Relaxed structures from a DFT study of interstitial H in HfZrO4 (Pc)

They can include metastable forms and reference structures, such as a clean host or a free molecule. Learned potentials proposed many of the starting structures, and made any amorphous part.

A periodic cell (HHf24O96Zr24, charge +1), relaxed in HSE06:
145
Lattice="-5.2703 -10.0914 5.0721 -5.2277 5.0457 -10.1443 5.2845 -5.0457 -10.1443" pbc="T T T"
Zr -0.108 -1.182 -17.757
O -1.384 -4.872 -16.459
O -1.344 0.173 -16.479
O -0.617 -2.202 -15.934
Hf -2.43 -6.238 -15.206
Hf 0.14 -3.92 -15.18
Hf -2.4 -1.176 -15.208
O -3.783 -0.177 -13.958
O -3.799 -5.232 -13.944
O -1.178 -4.885 -13.935
O -1.154 0.173 -13.949
O -4.521 -7.923 -13.403
O -1.892 -7.23 -13.399
O -4.523 -2.871 -13.408
O 0.724 -2.878 -13.402
O -1.888 -2.188 -13.413
Zr -2.755 -8.908 -12.684
Zr -5.385 -6.231 -12.672
Zr -0.119 -6.243 -12.655
Zr -2.763 -3.869 -12.67
Zr 2.497 -3.847 -12.656
Zr -0.117 -1.186 -12.67
Zr -2.75 1.182 -12.671
O -3.965 -10.32 -11.386
O -1.338 -9.854 -11.402
O -4.013 -5.239 -11.4
O 1.253 -5.227 -11.404
O -1.383 -4.861 -11.401
O 3.879 -4.858 -11.405
O -4.011 -0.185 -11.418
O -1.38 0.177 -11.408
O -3.311 -7.92 -10.86
O -5.948 -7.241 -10.86
O -3.328 -2.867 -10.872
O 1.932 -2.852 -10.86
O -5.949 -2.189 -10.865
O -0.692 -2.195 -10.867
O -0.679 -7.215 -10.845
O -3.313 2.168 -10.836
Hf -2.425 -1.2 -10.168
Hf -5.069 1.171 -10.153
Hf -2.369 -11.112 -10.098
Hf -5.05 -8.915 -10.135
Hf 0.237 -8.894 -10.141
Hf -2.43 -6.22 -10.136
Hf 2.836 -6.212 -10.138
Hf -5.064 -3.876 -10.138
Hf 0.198 -3.877 -10.139
O -3.795 -10.244 -8.854
O -1.168 -9.881 -8.868
O -3.81 -5.224 -8.876
O 1.451 -5.22 -8.877
O -6.44 -4.866 -8.872
O -1.182 -4.859 -8.874
O 4.074 -4.862 -8.878
O -3.822 -0.214 -8.915
O -6.432 0.182 -8.865
O -1.192 0.175 -8.887
O -1.913 -12.248 -8.336
O -4.54 -7.906 -8.333
O 0.734 -7.903 -8.331
O -7.168 -7.22 -8.329
O -1.91 -7.208 -8.324
O 3.364 -7.223 -8.333
O -4.541 -2.874 -8.333
O 0.717 -2.866 -8.331
O -7.165 -2.176 -8.328
O -1.913 -2.167 -8.333
O -4.517 2.159 -8.307
Zr -2.759 1.121 -7.731
Zr -0.134 -11.279 -7.588
Zr -2.768 -8.876 -7.568
Zr 2.49 -8.907 -7.597
Zr -5.396 -6.224 -7.598
Zr -0.135 -6.219 -7.599
Zr -8.018 -3.869 -7.597
Zr -2.769 -3.863 -7.606
Zr 2.494 -3.864 -7.598
Zr -5.4 -1.194 -7.594
Zr -0.133 -1.193 -7.598
O -4.032 -0.136 -6.35
O -4.025 -10.271 -6.322
O 1.23 -10.276 -6.326
O -1.395 -9.905 -6.327
O -9.274 -5.239 -6.332
O -4.017 -5.228 -6.329
O 1.244 -5.23 -6.331
O -6.647 -4.859 -6.324
O -1.386 -4.846 -6.327
O -1.432 0.234 -6.325
O -0.707 -12.282 -5.791
O -3.339 -7.895 -5.778
O 1.939 -7.904 -5.785
O -5.965 -7.235 -5.791
O -0.706 -7.232 -5.795
O -8.592 -2.868 -5.787
O 1.922 -2.857 -5.794
O -3.344 -2.849 -5.798
O -5.962 -2.186 -5.782
O -0.703 -2.167 -5.787
O -3.234 2.153 -5.691
H -2.503 1.597 -5.384
Hf 0.184 -13.968 -5.071
Hf -2.443 -11.261 -5.063
Hf -5.069 -8.914 -5.068
Hf 0.186 -8.914 -5.066
Hf -7.696 -6.225 -5.065
Hf -2.434 -6.208 -5.065
Hf -5.073 -3.877 -5.063
Hf 0.194 -3.868 -5.066
Hf -2.446 -1.191 -5.065
O -3.828 -10.271 -3.8
O -1.196 -9.909 -3.802
O -9.086 -5.235 -3.801
O -3.821 -5.226 -3.802
O -6.452 -4.879 -3.798
O -1.191 -4.863 -3.801
O -3.825 -0.171 -3.815
O -1.205 0.207 -3.814
O -1.924 -12.267 -3.259
O -4.559 -7.92 -3.253
O -7.179 -7.233 -3.251
O -1.926 -7.219 -3.263
O -4.547 -2.872 -3.258
O 0.705 -2.866 -3.256
O -1.923 -2.169 -3.267
Zr -2.779 -8.909 -2.531
Zr -5.402 -6.234 -2.52
Zr -0.152 -6.233 -2.53
Zr -2.774 -3.868 -2.533
Zr -0.156 -1.173 -2.537
O -4.044 -10.272 -1.258
O -1.413 -9.911 -1.256
O -4.02 -5.231 -1.258
O -1.402 -4.854 -1.253
O -3.347 -7.895 -0.72
O -5.989 -7.209 -0.685
O -3.337 -2.849 -0.726
O -0.713 -2.181 -0.719
Hf -2.455 -11.271 0.008
Hf -5.054 -8.904 0.011
Hf -2.449 -6.216 0.01
O -3.839 -10.268 1.267
O -3.833 -5.22 1.272
O -4.557 -7.914 1.818

A periodic cell (HHf24O96Zr24, charge -1), relaxed in HSE06:
145
Lattice="-5.2703 -10.0914 5.0721 -5.2277 5.0457 -10.1443 5.2845 -5.0457 -10.1443" pbc="T T T"
Zr -0.11 -1.198 -17.729
O -1.365 -4.858 -16.465
O -1.397 0.062 -16.459
O -0.68 -2.223 -15.915
Hf -2.406 -6.225 -15.212
Hf 0.218 -3.881 -15.206
Hf -2.434 -1.199 -15.19
O -3.789 -5.216 -13.967
O -1.16 -4.869 -13.937
O -3.807 -0.195 -13.924
O -1.181 0.195 -13.941
O -4.481 -7.895 -13.464
O -1.889 -7.217 -13.395
O -4.519 -2.87 -13.413
O 0.733 -2.873 -13.409
O -1.894 -2.182 -13.382
Zr -2.756 -8.908 -12.681
Zr -5.393 -6.244 -12.735
Zr -0.119 -6.228 -12.662
Zr -2.756 -3.877 -12.663
Zr 2.503 -3.858 -12.67
Zr -0.125 -1.184 -12.674
Zr -2.772 1.162 -12.648
O -4.029 -10.248 -11.399
O -1.394 -9.904 -11.403
O -4.009 -5.265 -11.419
O 1.245 -5.226 -11.376
O -1.377 -4.855 -11.389
O 3.868 -4.858 -11.39
O -4.016 -0.191 -11.389
O -1.39 0.169 -11.397
O -6.173 -7.557 -11.269
O -3.372 -7.87 -10.854
O -0.71 -7.239 -10.865
O -3.33 -2.869 -10.864
O 1.925 -2.833 -10.903
O -5.951 -2.211 -10.848
O -0.682 -2.189 -10.845
O -3.318 2.18 -10.841
Hf -2.428 -11.268 -10.142
Hf -5.067 -8.901 -10.137
Hf 0.205 -8.907 -10.14
Hf -7.55 -6.236 -10.064
Hf -2.418 -6.207 -10.132
Hf 2.829 -6.2 -10.105
Hf -5.056 -3.915 -10.129
Hf 0.239 -3.856 -10.098
Hf -2.426 -1.189 -10.132
Hf -5.058 1.184 -10.134
H -5.577 -6.359 -9.623
O -3.814 -10.289 -8.887
O -1.182 -9.902 -8.886
O -3.759 -5.162 -8.866
O -1.144 -4.862 -8.862
O -3.8 -0.181 -8.871
O -6.429 0.196 -8.873
O -1.173 0.187 -8.875
O 1.506 -5.179 -8.832
O 4.123 -4.865 -8.848
O -6.548 -4.631 -8.803
O -1.913 -12.261 -8.342
O -4.535 -7.964 -8.296
O 0.727 -7.893 -8.344
O -7.215 -7.197 -8.256
O -1.905 -7.205 -8.329
O 3.359 -7.235 -8.333
O -4.53 -2.848 -8.327
O 0.756 -2.847 -8.294
O -1.893 -2.17 -8.333
O -7.205 -2.091 -8.276
O -4.532 2.166 -8.324
Zr -5.415 -6.191 -7.691
Zr -0.137 -11.267 -7.618
Zr -2.773 -8.892 -7.615
Zr 2.497 -8.917 -7.606
Zr -0.101 -6.198 -7.586
Zr -8.053 -3.842 -7.595
Zr -2.75 -3.84 -7.576
Zr -5.398 -1.185 -7.598
Zr -0.118 -1.167 -7.599
Zr -2.762 1.18 -7.606
Zr 2.591 -3.755 -7.481
O -1.38 -9.889 -6.35
O -4.03 -10.264 -6.347
O 1.236 -10.274 -6.343
O -9.282 -5.224 -6.331
O -4.015 -5.234 -6.345
O 1.227 -5.2 -6.296
O -6.647 -4.86 -6.319
O -1.39 -4.852 -6.318
O -4.013 -0.188 -6.322
O -1.389 0.19 -6.326
O -0.701 -12.28 -5.84
O -3.312 -7.915 -5.776
O 1.914 -7.903 -5.808
O -5.958 -7.24 -5.797
O -0.695 -7.219 -5.786
O -3.335 -2.856 -5.776
O -8.589 -2.85 -5.78
O -5.952 -2.187 -5.776
O -0.717 -2.183 -5.79
O -3.335 2.196 -5.8
O 1.891 -2.825 -5.704
Hf 0.184 -13.96 -5.069
Hf -2.448 -11.244 -5.122
Hf -5.07 -8.9 -5.076
Hf 0.187 -8.911 -5.08
Hf -7.676 -6.224 -5.076
Hf -2.445 -6.22 -5.071
Hf -5.071 -3.89 -5.077
Hf -2.438 -1.17 -5.063
Hf 0.174 -3.861 -5.044
O -3.811 -10.265 -3.821
O -1.195 -9.897 -3.817
O -9.057 -5.231 -3.8
O -3.823 -5.228 -3.805
O -6.444 -4.864 -3.795
O -1.206 -4.871 -3.789
O -3.818 -0.187 -3.786
O -1.198 0.187 -3.799
O -1.919 -12.266 -3.417
O -4.541 -7.916 -3.257
O -7.169 -7.224 -3.26
O -1.924 -7.226 -3.253
O -4.554 -2.873 -3.253
O -1.923 -2.177 -3.263
O 0.675 -2.9 -3.208
Zr -2.779 -8.923 -2.525
Zr -5.407 -6.233 -2.523
Zr -0.164 -6.241 -2.518
Zr -2.785 -3.86 -2.524
Zr -0.152 -1.182 -2.528
O -4.022 -10.259 -1.281
O -1.363 -9.958 -1.255
O -4.041 -5.222 -1.258
O -1.415 -4.868 -1.248
O -3.339 -7.903 -0.719
O -5.969 -7.235 -0.717
O -3.35 -2.839 -0.718
O -0.719 -2.181 -0.707
Hf -5.07 -8.938 -0.005
Hf -2.45 -6.227 0.019
O -3.854 -10.3 1.254
O -3.842 -5.207 1.257
O -4.568 -7.909 1.787

A periodic cell (HHf24O96Zr24, charge +1), relaxed in DD-r2SCAN (20.5% exact exchange):
145
Lattice="-5.2573 -10.0683 5.0593 -5.2122 5.0342 -10.1186 5.2723 -5.0342 -10.1186" pbc="T T T"
Zr -0.104 -1.177 -17.715
O -1.369 -4.858 -16.42
O -1.33 0.176 -16.438
O -0.61 -2.193 -15.882
Hf -2.421 -6.222 -15.17
Hf -2.392 -1.171 -15.171
Hf 0.142 -3.912 -15.144
O -3.794 -5.228 -13.913
O -1.18 -4.866 -13.905
O -3.779 -0.185 -13.927
O -1.158 0.181 -13.918
O -4.515 -7.916 -13.36
O -1.893 -7.202 -13.356
O -4.516 -2.876 -13.365
O 0.717 -2.883 -13.36
O -1.889 -2.172 -13.37
Zr -2.744 -8.889 -12.655
Zr -5.367 -6.215 -12.643
Zr -0.115 -6.226 -12.626
Zr -2.752 -3.862 -12.64
Zr 2.494 -3.841 -12.625
Zr -0.113 -1.182 -12.64
Zr -2.739 1.177 -12.641
O -3.946 -10.3 -11.36
O -1.326 -9.83 -11.375
O -3.992 -5.231 -11.373
O 1.26 -5.22 -11.376
O -1.369 -4.846 -11.374
O 3.879 -4.845 -11.378
O -3.989 -0.189 -11.39
O -1.365 0.18 -11.381
O -3.296 -7.906 -10.82
O -5.926 -7.219 -10.821
O -0.672 -7.195 -10.806
O -3.313 -2.865 -10.832
O 1.933 -2.851 -10.82
O -5.928 -2.18 -10.826
O -0.685 -2.186 -10.828
O -3.298 2.158 -10.795
Hf -2.363 -11.086 -10.076
Hf -5.036 -8.897 -10.112
Hf 0.237 -8.876 -10.117
Hf -2.422 -6.204 -10.113
Hf 2.83 -6.196 -10.114
Hf -5.049 -3.87 -10.115
Hf 0.199 -3.871 -10.115
Hf -2.418 -1.194 -10.143
Hf -5.054 1.166 -10.129
O -1.172 -9.85 -8.851
O -3.807 -5.22 -8.859
O 1.441 -5.216 -8.858
O -6.43 -4.847 -8.855
O -1.186 -4.841 -8.857
O 4.057 -4.843 -8.861
O -3.818 -0.22 -8.894
O -1.193 0.18 -8.872
O -3.793 -10.229 -8.837
O -6.421 0.189 -8.848
O -1.915 -12.21 -8.307
O -4.535 -7.9 -8.302
O 0.725 -7.897 -8.301
O -7.156 -7.192 -8.299
O -1.912 -7.18 -8.293
O 3.348 -7.195 -8.302
O -4.536 -2.878 -8.303
O 0.709 -2.872 -8.3
O -7.153 -2.16 -8.297
O -1.915 -2.152 -8.302
O -4.513 2.143 -8.277
Zr -2.75 1.119 -7.71
Zr -0.131 -11.252 -7.573
Zr -2.758 -8.858 -7.552
Zr 2.486 -8.889 -7.58
Zr -5.379 -6.208 -7.582
Zr -0.132 -6.203 -7.583
Zr -7.994 -3.862 -7.581
Zr -2.759 -3.857 -7.589
Zr 2.49 -3.857 -7.582
Zr -5.383 -1.19 -7.577
Zr -0.131 -1.188 -7.582
O -4.004 -10.252 -6.308
O 1.236 -10.257 -6.311
O -1.381 -9.88 -6.313
O -9.241 -5.232 -6.318
O -3.997 -5.22 -6.314
O 1.25 -5.222 -6.316
O -6.62 -4.844 -6.309
O -1.373 -4.831 -6.313
O -4.01 -0.139 -6.333
O -1.416 0.235 -6.313
O -0.701 -12.251 -5.766
O -3.325 -7.882 -5.752
O 1.938 -7.891 -5.759
O -5.944 -7.215 -5.765
O -0.699 -7.212 -5.769
O -8.565 -2.866 -5.761
O 1.922 -2.855 -5.767
O -3.331 -2.847 -5.772
O -5.941 -2.176 -5.755
O -0.697 -2.159 -5.76
O -3.225 2.146 -5.667
H -2.497 1.597 -5.355
Hf 0.184 -13.939 -5.06
Hf -2.435 -11.234 -5.052
Hf -5.055 -8.896 -5.058
Hf 0.187 -8.896 -5.055
Hf -7.675 -6.209 -5.055
Hf -2.427 -6.192 -5.055
Hf -5.059 -3.871 -5.053
Hf 0.194 -3.862 -5.055
Hf -2.439 -1.186 -5.055
O -3.824 -10.256 -3.795
O -1.199 -9.879 -3.797
O -9.068 -5.23 -3.797
O -3.818 -5.222 -3.797
O -6.442 -4.861 -3.793
O -1.195 -4.844 -3.796
O -3.822 -0.179 -3.809
O -1.211 0.215 -3.81
O -1.926 -2.152 -3.25
O -1.926 -12.228 -3.242
O -4.554 -7.914 -3.236
O -7.168 -7.205 -3.232
O -1.928 -7.192 -3.246
O -4.543 -2.878 -3.24
O 0.696 -2.872 -3.237
Zr -2.769 -8.89 -2.527
Zr -5.386 -6.219 -2.516
Zr -0.149 -6.217 -2.526
Zr -2.766 -3.861 -2.529
Zr -0.154 -1.17 -2.534
O -4.024 -10.253 -1.256
O -1.401 -9.885 -1.255
O -4.002 -5.223 -1.256
O -1.39 -4.84 -1.252
O -3.335 -7.882 -0.707
O -5.972 -7.191 -0.673
O -3.324 -2.847 -0.713
O -0.707 -2.172 -0.705
Hf -2.449 -11.243 0.006
Hf -5.041 -8.888 0.007
Hf -2.443 -6.2 0.008
O -3.838 -10.253 1.258
O -3.832 -5.217 1.264
O -4.554 -7.908 1.822

A periodic cell (HHf24O96Zr24, charge -1), relaxed in DD-r2SCAN (20.5% exact exchange):
145
Lattice="-5.2573 -10.0683 5.0593 -5.2122 5.0342 -10.1186 5.2723 -5.0342 -10.1186" pbc="T T T"
Zr -0.107 -1.197 -17.688
O -1.351 -4.846 -16.426
O -1.384 0.058 -16.417
O -0.674 -2.218 -15.863
Hf -2.4 -6.211 -15.177
Hf 0.218 -3.878 -15.171
Hf -2.428 -1.197 -15.154
O -3.785 -5.213 -13.938
O -1.164 -4.852 -13.908
O -3.805 -0.205 -13.894
O -1.187 0.202 -13.911
O -4.473 -7.888 -13.428
O -1.891 -7.191 -13.354
O -4.514 -2.876 -13.371
O 0.724 -2.879 -13.368
O -1.897 -2.168 -13.34
Zr -2.748 -8.89 -12.653
Zr -5.378 -6.23 -12.709
Zr -0.117 -6.215 -12.634
Zr -2.747 -3.872 -12.635
Zr 2.498 -3.853 -12.642
Zr -0.122 -1.182 -12.646
Zr -2.763 1.156 -12.62
O -4.011 -10.227 -11.373
O -1.382 -9.879 -11.377
O -3.992 -5.258 -11.392
O 1.25 -5.219 -11.351
O -1.364 -4.841 -11.362
O 3.866 -4.847 -11.363
O -3.997 -0.197 -11.363
O -1.377 0.171 -11.371
O -6.163 -7.548 -11.248
O 1.923 -2.832 -10.868
O -3.364 -7.855 -10.816
O -0.706 -7.221 -10.828
O -3.317 -2.867 -10.827
O -5.932 -2.204 -10.811
O -0.675 -2.181 -10.807
O -3.305 2.168 -10.801
Hf -2.422 -11.242 -10.12
Hf -5.057 -8.884 -10.115
Hf 0.203 -8.891 -10.119
Hf -2.411 -6.191 -10.109
Hf 2.822 -6.186 -10.083
Hf -5.041 -3.905 -10.106
Hf 0.239 -3.852 -10.076
Hf -2.419 -1.185 -10.11
Hf -5.045 1.175 -10.112
Hf -7.532 -6.223 -10.042
H -5.568 -6.365 -9.595
O -3.814 -10.275 -8.872
O -1.188 -9.874 -8.87
O -3.798 -0.19 -8.854
O -6.42 0.199 -8.857
O -1.177 0.191 -8.859
O -3.754 -5.157 -8.849
O 1.493 -5.179 -8.815
O -1.147 -4.845 -8.845
O 4.104 -4.847 -8.828
O -6.533 -4.622 -8.793
O -1.916 -12.224 -8.314
O -4.533 -7.961 -8.263
O 0.717 -7.889 -8.315
O -1.908 -7.179 -8.3
O 3.342 -7.211 -8.306
O -4.524 -2.854 -8.298
O 0.75 -2.855 -8.264
O -1.895 -2.157 -8.305
O -4.529 2.146 -8.295
O -7.209 -7.169 -8.223
O -7.193 -2.081 -8.249
Zr -5.399 -6.181 -7.672
Zr -0.136 -11.243 -7.604
Zr -2.764 -8.876 -7.6
Zr 2.49 -8.901 -7.591
Zr -0.099 -6.184 -7.571
Zr -8.029 -3.836 -7.579
Zr -2.741 -3.836 -7.561
Zr -5.382 -1.182 -7.582
Zr -0.116 -1.166 -7.584
Zr -2.753 1.173 -7.591
Zr 2.589 -3.748 -7.462
O 1.24 -10.258 -6.33
O -4.012 -10.246 -6.335
O -1.368 -9.865 -6.338
O -9.25 -5.219 -6.317
O -3.996 -5.229 -6.332
O 1.232 -5.194 -6.283
O -6.621 -4.848 -6.308
O -1.378 -4.841 -6.305
O -3.993 -0.194 -6.309
O -1.376 0.191 -6.314
O -0.696 -12.251 -5.818
O -3.3 -7.904 -5.751
O 1.911 -7.892 -5.785
O -5.939 -7.22 -5.769
O -0.69 -7.201 -5.761
O -8.563 -2.85 -5.757
O -3.323 -2.857 -5.75
O -5.934 -2.181 -5.752
O -0.712 -2.177 -5.765
O -3.324 2.185 -5.776
O 1.887 -2.827 -5.674
Hf 0.182 -13.933 -5.06
Hf -2.443 -11.219 -5.114
Hf -5.058 -8.885 -5.067
Hf 0.186 -8.895 -5.071
Hf -7.658 -6.209 -5.067
Hf -2.44 -6.207 -5.062
Hf -5.059 -3.885 -5.068
Hf -2.432 -1.168 -5.053
Hf 0.172 -3.858 -5.034
O -3.81 -10.252 -3.818
O -1.201 -9.869 -3.814
O -9.043 -5.23 -3.796
O -3.823 -5.227 -3.801
O -1.213 -4.856 -3.786
O -6.437 -4.847 -3.792
O -3.817 -0.196 -3.783
O -1.203 0.191 -3.795
O -1.922 -12.23 -3.408
O -4.538 -7.913 -3.241
O -7.16 -7.198 -3.243
O -1.928 -7.201 -3.237
O -4.551 -2.88 -3.237
O 0.662 -2.908 -3.19
O -1.927 -2.163 -3.247
Zr -2.771 -8.907 -2.523
Zr -5.393 -6.22 -2.521
Zr -0.163 -6.227 -2.516
Zr -2.778 -3.855 -2.522
Zr -0.151 -1.181 -2.524
O -4.001 -10.247 -1.277
O -1.353 -9.937 -1.255
O -4.024 -5.217 -1.257
O -1.405 -4.856 -1.248
O -3.328 -7.892 -0.708
O -5.951 -7.216 -0.705
O -3.34 -2.838 -0.706
O -0.715 -2.174 -0.694
Hf -5.057 -8.923 -0.008
Hf -2.447 -6.213 0.015
O -3.851 -10.286 1.245
O -3.841 -5.205 1.248
O -4.566 -7.905 1.789

A periodic cell (HHf24O96Zr24, charge +1), relaxed in r2SCAN:
145
Lattice="-5.2808 -10.1022 5.078 -5.2348 5.0511 -10.1561 5.2962 -5.0511 -10.1561" pbc="T T T"
Zr -0.102 -1.182 -17.783
O -1.378 -4.874 -16.477
O -1.337 0.177 -16.496
O -0.612 -2.203 -15.939
Hf -2.43 -6.243 -15.228
Hf 0.144 -3.926 -15.203
Hf -2.401 -1.175 -15.23
O -3.805 -5.248 -13.964
O -1.18 -4.88 -13.956
O -3.79 -0.188 -13.978
O -1.157 0.184 -13.97
O -4.539 -7.945 -13.41
O -1.904 -7.224 -13.406
O -4.54 -2.887 -13.415
O 0.716 -2.895 -13.408
O -1.901 -2.176 -13.42
Zr -2.755 -8.919 -12.705
Zr -5.389 -6.236 -12.692
Zr -0.113 -6.247 -12.675
Zr -2.763 -3.875 -12.689
Zr 2.507 -3.853 -12.674
Zr -0.112 -1.186 -12.689
Zr -2.749 1.181 -12.691
O -3.965 -10.335 -11.399
O -1.332 -9.859 -11.415
O -4.012 -5.249 -11.411
O 1.263 -5.238 -11.415
O -1.378 -4.862 -11.412
O 3.894 -4.86 -11.416
O -4.01 -0.19 -11.429
O -1.374 0.181 -11.419
O -3.311 -7.93 -10.859
O -5.952 -7.247 -10.858
O -3.329 -2.872 -10.871
O 1.942 -2.857 -10.858
O -5.955 -2.19 -10.864
O -0.688 -2.196 -10.865
O -0.674 -7.221 -10.843
O -3.312 2.168 -10.833
Hf -5.056 -8.927 -10.152
Hf 0.241 -8.905 -10.157
Hf -2.431 -6.225 -10.153
Hf 2.844 -6.217 -10.154
Hf -5.07 -3.883 -10.155
Hf 0.201 -3.884 -10.155
Hf -2.427 -1.199 -10.183
Hf -5.075 1.17 -10.169
Hf -2.37 -11.119 -10.115
O -3.804 -10.266 -8.869
O -1.173 -9.881 -8.883
O -3.818 -5.24 -8.891
O 1.452 -5.236 -8.891
O -6.453 -4.861 -8.887
O -1.186 -4.854 -8.889
O 4.08 -4.857 -8.893
O -3.831 -0.225 -8.927
O -6.445 0.192 -8.88
O -1.193 0.183 -8.904
O -1.926 -12.249 -8.338
O -4.558 -7.929 -8.334
O 0.725 -7.926 -8.332
O -7.192 -7.214 -8.33
O -1.924 -7.202 -8.325
O 3.36 -7.217 -8.334
O -4.559 -2.891 -8.335
O 0.709 -2.884 -8.332
O -7.188 -2.165 -8.329
O -1.927 -2.157 -8.334
O -4.536 2.149 -8.309
Zr -2.762 1.123 -7.742
Zr -0.131 -11.29 -7.603
Zr -2.769 -8.887 -7.581
Zr 2.498 -8.919 -7.611
Zr -5.401 -6.229 -7.612
Zr -0.131 -6.224 -7.614
Zr -8.028 -3.875 -7.612
Zr -2.77 -3.87 -7.62
Zr 2.503 -3.87 -7.612
Zr -5.405 -1.194 -7.608
Zr -0.13 -1.193 -7.612
O -4.031 -0.14 -6.354
O -4.025 -10.287 -6.327
O 1.238 -10.292 -6.331
O -1.391 -9.912 -6.333
O -9.284 -5.25 -6.338
O -4.018 -5.238 -6.334
O 1.252 -5.24 -6.336
O -6.653 -4.86 -6.329
O -1.382 -4.847 -6.333
O -1.426 0.238 -6.332
O -0.703 -12.295 -5.785
O -3.34 -7.905 -5.772
O 1.946 -7.915 -5.778
O -5.97 -7.242 -5.784
O -0.702 -7.239 -5.789
O -8.603 -2.873 -5.78
O -3.346 -2.853 -5.792
O 1.93 -2.862 -5.786
O -5.967 -2.187 -5.774
O -0.7 -2.169 -5.78
O -3.242 2.159 -5.686
H -2.507 1.602 -5.378
Hf 0.186 -13.986 -5.082
Hf -2.444 -11.272 -5.073
Hf -5.076 -8.926 -5.079
Hf 0.189 -8.926 -5.076
Hf -7.708 -6.231 -5.076
Hf -2.436 -6.213 -5.076
Hf -5.08 -3.884 -5.074
Hf 0.197 -3.875 -5.076
Hf -2.449 -1.19 -5.076
O -3.836 -10.293 -3.808
O -1.199 -9.91 -3.811
O -9.104 -5.251 -3.811
O -3.83 -5.242 -3.811
O -6.466 -4.875 -3.807
O -1.195 -4.858 -3.81
O -3.834 -0.182 -3.822
O -1.21 0.217 -3.822
O -1.939 -12.267 -3.255
O -1.94 -7.214 -3.259
O -4.567 -2.89 -3.253
O 0.695 -2.883 -3.251
O -1.939 -2.158 -3.263
O -4.578 -7.943 -3.249
O -7.203 -7.227 -3.245
Zr -2.781 -8.92 -2.539
Zr -5.409 -6.239 -2.528
Zr -0.149 -6.238 -2.538
Zr -2.776 -3.874 -2.541
Zr -0.154 -1.173 -2.546
O -4.045 -10.288 -1.257
O -1.41 -9.918 -1.256
O -4.022 -5.241 -1.257
O -1.4 -4.856 -1.253
O -3.351 -7.905 -0.707
O -5.998 -7.216 -0.672
O -3.34 -2.854 -0.713
O -0.711 -2.183 -0.706
Hf -2.459 -11.281 0.003
Hf -5.063 -8.916 0.005
Hf -2.453 -6.221 0.005
O -3.85 -10.289 1.263
O -3.844 -5.237 1.27
O -4.578 -7.936 1.828
